Relaxed structures from a DFT study of the gas-phase protolysis GaF3 + HCl → GaClF2 + HF

They can include metastable forms and fragments. Learned potentials proposed many of the starting structures.

The products' complex (1 Cl, 3 F, 1 Ga and 1 H atoms, singlet), relaxed in ωB97X-D3(BJ):
6
pbc="F F F"
Ga -0.479 0.41 -0.163
F -0.803 -1.335 -0.22
F 1.434 -0.434 0.335
F -0.124 1.14 -1.698
Cl -1.088 1.52 1.514
H 1.059 -1.302 0.232

The reactants' complex (1 Cl, 3 F, 1 Ga and 1 H atoms, singlet), relaxed in ωB97X-D3(BJ):
6
pbc="F F F"
Ga -0.583 0.262 0.418
F -2.032 -0.579 -0.053
F -0.561 2.002 0.372
F 0.557 -0.563 1.467
Cl 0.919 -0.273 -1.527
H 1.7 -0.849 -0.677
